Relaxed point defects in Li2SiBe5Ag8Ge4S20 (I-4)

Each is one defect in a periodic cell, named by the atoms that it adds and removes. Nearby atoms may have rearranged, and its site needn't be the most stable one. Unless it was free, the lattice is the bulk crystal's, which may come from another functional.

Ga in place of one Ge atom (Ag16Be10GaGe7Li4S40Si2, charge +1), loosely relaxed in r2SCAN:
80
Lattice="0 0 9.7712 0 -12.5838 0 12.5838 0 0" pbc="T T T"
Ag 7.499 -10.165 0.013
Ge 11.337 -8.829 0.002
Si 6.356 -6.382 0.036
Ge 8.835 -1.298 0.005
Ge 3.688 -11.224 0.066
Ag 5.094 -2.547 0.16
S 1.977 -12.047 1.232
S 0.406 -7.971 1.247
S 4.741 -7.127 1.215
S 7.97 -5.6 1.195
S 12.193 -4.548 1.249
S 10.511 -0.459 1.224
S 9.683 -9.638 1.27
S 2.851 -2.923 1.288
S 5.36 -10.534 1.365
S 7.247 -2.06 1.368
Li 6.303 -12.564 2.271
Ag 3.796 -5.046 2.327
Be 10.046 -11.367 2.436
Be 0.016 -6.264 2.428
Be 7.576 -3.896 2.37
Be 2.507 -1.127 2.37
Ag 1.198 -10.005 2.54
Be 5.033 -8.792 2.484
Ag 8.768 -7.636 2.51
Ag 11.375 -2.485 2.55
S 4.309 -0.77 3.344
S 8.236 -11.745 3.519
S 5.919 -4.353 3.529
S 10.891 -6.692 3.598
S 1.745 -5.837 3.605
S 9.253 -3.47 3.628
S 11.739 -11.02 3.687
S 3.296 -9.117 3.658
S 6.704 -8.44 3.714
S 0.884 -1.509 3.72
Ga 5.035 -2.554 4.367
Ag 0.853 -3.765 4.646
Ag 9.138 -1.207 4.563
Ag 3.77 -11.377 4.828
Si 0.011 -12.538 4.917
Ge 7.519 -10.135 4.917
Ag 11.407 -8.81 4.92
Ge 2.536 -7.462 4.938
Li 6.305 -6.336 4.865
Ge 10.052 -5.107 4.918
S 1.581 -11.689 6.084
S 4.24 -6.605 6.111
S 8.363 -5.952 6.094
S 11.046 -0.784 6.143
S 5.87 -10.958 6.19
S 9.187 -9.335 6.151
S 0.899 -8.209 6.263
S 11.653 -4.335 6.284
S 4.036 -2.945 6.442
S 6.039 -2.058 6.451
Be 1.249 -9.997 7.341
Ag 5.038 -8.755 7.282
Be 8.802 -7.608 7.328
Ag 7.638 -3.904 7.338
Be 11.346 -2.519 7.321
Ag 2.413 -1.136 7.339
Ag 10.078 -11.339 7.381
Li 0.023 -6.277 7.4
Be 3.943 -5.01 7.445
Be 6.127 -0.033 7.462
S 2.054 -5.255 8.33
S 7.968 -12.31 8.442
S 10.592 -7.242 8.386
S 12.17 -10.484 8.536
S 2.978 -9.604 8.489
S 7.1 -7.941 8.547
S 9.617 -2.912 8.46
S 0.418 -2.052 8.517
S 5.589 -4.746 8.666
S 4.481 -0.353 8.658
Li 12.553 -12.557 9.735
Ag 2.516 -7.359 9.696
Ag 10.107 -5.126 9.663
Ge 1.25 -3.713 9.747

Ga in place of one Ge atom (Ag32Be20GaGe15Li8S80Si4, charge -1), relaxed in r2SCAN:
160
Lattice="12.5838 0 -9.7712 0 -12.5838 -9.7712 0 12.5838 -9.7712" pbc="T T T"
S 11.767 1.566 -25.64
Ag 8.765 -1.203 -24.438
Si 12.581 0 -24.427
Ag 11.389 3.769 -24.392
S 11.009 -0.817 -23.234
S 9.185 3.301 -23.157
S 11.671 -4.303 -23.065
S 6.686 -1.695 -23.123
Li 12.581 -6.288 -21.988
Ag 7.491 -3.791 -21.989
Be 11.325 -2.517 -21.986
Be 6.333 -0.016 -21.989
Ag 10.111 1.226 -22.003
Be 8.81 5.035 -21.992
Li 12.581 6.299 -21.991
S 10.596 -7.198 -20.904
S 10.598 5.38 -20.913
S 12.167 -10.504 -20.767
S 9.598 -2.886 -20.814
S 4.587 -0.373 -20.817
S 8.021 0.422 -20.78
S 12.163 2.087 -20.774
S 7.099 4.719 -20.767
Ge 11.334 -8.825 -19.551
Ag 10.052 -5.098 -19.581
Li 12.566 0 -19.563
Ge 11.333 3.761 -19.551
Ag 10.081 7.49 -19.603
Ag 5.101 -2.524 -19.527
Ge 8.83 -1.239 -19.529
Ge 3.764 1.247 -19.535
Ag 7.47 2.542 -19.481
S 7.883 7.102 -18.376
S 9.688 -9.596 -18.26
S 7.849 -5.475 -18.333
S 12.185 -4.577 -18.27
S 2.892 -2.986 -18.266
S 10.511 -0.417 -18.306
S 2.08 0.42 -18.316
S 9.692 2.994 -18.253
S 4.728 5.479 -18.34
S 12.182 8.019 -18.252
S 7.195 -1.983 -18.183
S 5.377 1.992 -18.165
Be 10.057 -11.337 -17.1
Ag 8.754 -7.523 -17.113
Ag 3.817 -5.053 -17.116
Be 7.539 -3.767 -17.102
Ag 11.36 -2.473 -17.077
Be 2.52 -1.25 -17.107
Li 6.292 0.003 -17.103
Be 10.071 1.254 -17.099
Ag 1.235 2.471 -17.086
Be 5.041 3.784 -17.095
Ag 8.748 5.068 -17.113
Be 12.572 6.294 -17.096
Be 7.518 8.768 -17.086
Ag 11.338 10.122 -17.073
S 8.273 -11.679 -16.027
S 4.304 -0.906 -16.017
S 8.28 0.914 -16.02
S 6.704 -8.371 -15.882
S 10.861 -6.681 -15.937
S 1.713 -5.9 -15.934
S 5.873 -4.208 -15.882
S 9.276 -3.396 -15.939
S 0.818 -1.564 -15.865
S 11.771 1.574 -15.857
S 3.303 3.406 -15.938
S 6.705 4.221 -15.869
S 10.857 5.898 -15.927
S 5.907 8.339 -15.887
S 9.28 9.177 -15.941
Ge 7.532 -10.059 -14.671
Li 6.29 -6.293 -14.66
Ge 5.042 -2.531 -14.664
Ag 8.816 -1.188 -14.696
Ag 3.765 1.2 -14.7
Ge 7.534 2.536 -14.666
Ge 2.53 5.06 -14.654
Li 6.276 6.329 -14.661
Ga 5.041 10.052 -14.679
Ge 2.531 -7.539 -14.649
Ge 10.049 -5.043 -14.65
Ag 1.184 -3.769 -14.615
Ag 11.392 3.772 -14.611
Ge 10.039 7.542 -14.643
S 5.906 -10.865 -13.379
S 4.211 -6.705 -13.435
S 8.37 -5.878 -13.435
S 3.396 -3.302 -13.375
S 6.68 -1.716 -13.38
S 11.018 -0.814 -13.449
S 1.563 0.821 -13.448
S 5.898 1.72 -13.378
S 9.18 3.306 -13.373
S 4.192 5.88 -13.424
S 8.365 6.719 -13.416
S 3.381 9.264 -13.355
S 0.909 -8.277 -13.291
S 11.679 -4.301 -13.311
S 0.9 4.312 -13.304
Be 1.253 -10.068 -12.214
Ag 5.05 -8.774 -12.216
Be 3.771 -5.042 -12.214
Ag 7.522 -3.825 -12.201
Be 11.339 -2.519 -12.215
Ag 2.464 -1.229 -12.224
Be 6.288 0.002 -12.209
Ag 10.113 1.232 -12.226
Be 1.247 2.532 -12.216
Ag 5.061 3.838 -12.215
Be 8.809 5.051 -12.218
Be 3.721 7.572 -12.225
Ag 2.501 11.328 -12.242
S 1.982 -5.379 -11.138
S 9.594 -2.89 -11.065
S 2.99 2.901 -11.066
S 1.966 7.172 -11.095
S 2.982 -9.684 -11.046
S 5.475 -4.724 -10.98
S 0.411 -2.078 -11.006
S 4.569 -0.395 -11.047
S 8.011 0.387 -11.048
S 7.107 4.728 -10.979
S 5.458 7.844 -10.982
S 0.41 10.502 -10.988
Ag 2.523 -7.474 -9.81
Si 6.295 -6.297 -9.776
Ge 1.243 -3.753 -9.78
Ge 8.819 -1.257 -9.757
Ge 3.749 1.251 -9.769
Ag 2.525 5.083 -9.795
Si 6.279 6.296 -9.775
Ge 1.237 8.82 -9.778
Li 0.002 12.582 -9.771
Ag 5.097 -2.523 -9.708
Ag 7.481 2.524 -9.738
S 10.504 -0.411 -8.552
S 2.05 0.427 -8.588
S 4.723 5.476 -8.551
S 0.389 -8.01 -8.495
S 2.874 -2.974 -8.493
S 0.382 4.572 -8.487
S 7.21 -2.002 -8.406
S 5.375 1.997 -8.425
Be 0.002 -6.288 -7.328
Ag 3.85 -5.012 -7.314
Be 2.54 -1.205 -7.333
Li 6.259 -0.013 -7.324
Ag 1.242 2.468 -7.317
Be 5.036 3.768 -7.321
S 4.296 -0.896 -6.304
S 1.723 -5.894 -6.178
S 3.304 3.39 -6.15
S 0.816 -1.554 -6.101
Ag 3.783 1.137 -4.956
Si 0.01 -0.001 -4.884
Ag 1.232 -3.756 -4.823
S 1.572 0.812 -3.67

Ga in place of one Ge atom (Ag32Be20GaGe15Li8S80Si4, atomic moments summing to 0.8 μB), relaxed in r2SCAN:
160
Lattice="12.5838 0 -9.7712 0 -12.5838 -9.7712 0 12.5838 -9.7712" pbc="T T T"
S 11.769 1.571 -25.641
Ag 8.76 -1.213 -24.434
Si 12.582 0.003 -24.432
Ag 11.381 3.77 -24.385
S 11.009 -0.816 -23.235
S 9.181 3.299 -23.15
S 11.676 -4.303 -23.064
S 6.677 -1.697 -23.13
Li 12.581 -6.289 -21.982
Ag 7.491 -3.777 -21.99
Be 11.329 -2.517 -21.986
Be 6.329 -0.009 -21.987
Ag 10.115 1.227 -22.005
Be 8.807 5.037 -21.99
Li 12.578 6.299 -21.986
S 10.596 -7.199 -20.896
S 10.595 5.381 -20.911
S 12.165 -10.503 -20.763
S 9.599 -2.886 -20.815
S 4.579 -0.381 -20.827
S 8.018 0.424 -20.781
S 12.162 2.087 -20.775
S 7.094 4.715 -20.767
Ag 10.06 -5.098 -19.578
Li 12.567 0.002 -19.561
Ge 11.333 3.761 -19.551
Ag 10.079 7.494 -19.609
Ge 11.335 -8.824 -19.546
Ag 5.1 -2.522 -19.512
Ge 8.83 -1.237 -19.524
Ge 3.761 1.248 -19.533
Ag 7.476 2.545 -19.475
S 7.886 7.097 -18.377
S 9.688 -9.596 -18.255
S 7.852 -5.472 -18.337
S 12.186 -4.57 -18.264
S 2.892 -2.987 -18.264
S 10.512 -0.416 -18.305
S 2.081 0.416 -18.319
S 9.693 2.993 -18.251
S 4.727 5.476 -18.341
S 12.179 8.02 -18.253
S 7.195 -1.982 -18.183
S 5.377 1.99 -18.169
Be 10.057 -11.34 -17.097
Ag 8.754 -7.519 -17.123
Ag 3.82 -5.053 -17.112
Be 7.538 -3.766 -17.1
Ag 11.36 -2.467 -17.072
Be 2.52 -1.25 -17.104
Li 6.293 0.003 -17.095
Be 10.073 1.253 -17.094
Ag 1.234 2.467 -17.097
Be 5.04 3.78 -17.093
Ag 8.747 5.063 -17.114
Be 12.571 6.296 -17.093
Be 7.517 8.768 -17.098
Ag 11.334 10.116 -17.079
S 8.274 -11.69 -16.012
S 4.302 -0.905 -16.014
S 8.282 0.912 -16.015
S 6.709 -8.373 -15.886
S 10.86 -6.687 -15.937
S 1.714 -5.899 -15.933
S 5.873 -4.208 -15.881
S 9.276 -3.397 -15.938
S 0.812 -1.564 -15.87
S 11.778 1.574 -15.855
S 3.296 3.409 -15.938
S 6.703 4.219 -15.869
S 10.852 5.899 -15.926
S 5.898 8.333 -15.899
S 9.272 9.179 -15.936
Ge 7.529 -10.059 -14.668
Li 6.288 -6.293 -14.659
Ge 10.046 -5.046 -14.651
Ge 5.041 -2.532 -14.662
Ag 8.815 -1.189 -14.693
Ag 3.767 1.201 -14.696
Ge 7.537 2.535 -14.663
Li 6.285 6.321 -14.658
Ga 5.036 10.058 -14.708
Ge 2.529 -7.538 -14.646
Ag 1.19 -3.767 -14.614
Ag 11.391 3.773 -14.605
Ge 2.532 5.058 -14.643
Ge 10.043 7.541 -14.636
S 1.563 0.82 -13.45
S 5.9 -10.866 -13.381
S 4.209 -6.705 -13.432
S 8.369 -5.878 -13.434
S 3.396 -3.301 -13.371
S 6.681 -1.718 -13.378
S 11.016 -0.812 -13.445
S 5.898 1.721 -13.377
S 9.182 3.307 -13.37
S 4.195 5.885 -13.421
S 8.369 6.723 -13.403
S 0.907 -8.277 -13.289
S 11.681 -4.302 -13.316
S 0.897 4.314 -13.304
S 3.391 9.27 -13.347
Be 1.25 -10.063 -12.208
Ag 5.05 -8.773 -12.22
Be 3.77 -5.04 -12.211
Ag 7.522 -3.824 -12.202
Be 11.338 -2.52 -12.218
Ag 2.463 -1.228 -12.226
Be 6.287 0 -12.209
Ag 10.112 1.233 -12.225
Be 1.246 2.531 -12.218
Ag 5.063 3.836 -12.215
Be 8.81 5.047 -12.21
Be 3.724 7.566 -12.213
Ag 2.501 11.328 -12.249
S 1.983 -5.381 -11.132
S 9.595 -2.889 -11.066
S 2.99 2.901 -11.068
S 1.968 7.17 -11.089
S 2.985 -9.685 -11.046
S 5.475 -4.721 -10.978
S 0.413 -2.078 -11.002
S 4.567 -0.395 -11.046
S 8.012 0.388 -11.049
S 7.105 4.726 -10.979
S 5.469 7.853 -10.988
S 0.414 10.5 -10.995
Ag 2.525 -7.478 -9.81
Si 6.296 -6.295 -9.78
Ge 1.244 -3.755 -9.778
Ge 8.818 -1.255 -9.758
Ge 3.748 1.251 -9.768
Ag 2.522 5.073 -9.792
Si 6.283 6.294 -9.774
Ge 1.238 8.82 -9.774
Ag 5.09 -2.519 -9.706
Ag 7.487 2.522 -9.734
S 2.049 0.426 -8.586
S 4.723 5.481 -8.555
S 0.393 -8.007 -8.492
S 2.877 -2.978 -8.484
S 10.502 -0.414 -8.549
S 0.38 4.573 -8.485
S 7.207 -2.001 -8.409
S 5.377 2.001 -8.429
Be -0.001 -6.285 -7.327
Ag 3.846 -5.032 -7.337
Be 2.537 -1.204 -7.33
Li 6.26 -0.007 -7.335
Ag 1.242 2.47 -7.323
Be 5.037 3.77 -7.325
S 4.293 -0.879 -6.3
S 1.724 -5.884 -6.168
S 3.305 3.393 -6.152
S 0.819 -1.564 -6.088
Si 0.004 -0.004 -4.88
Ag 3.769 1.156 -4.948
Ag 1.252 -3.764 -4.805
S 1.569 0.808 -3.658
Li -0.001 -0.002 0.001
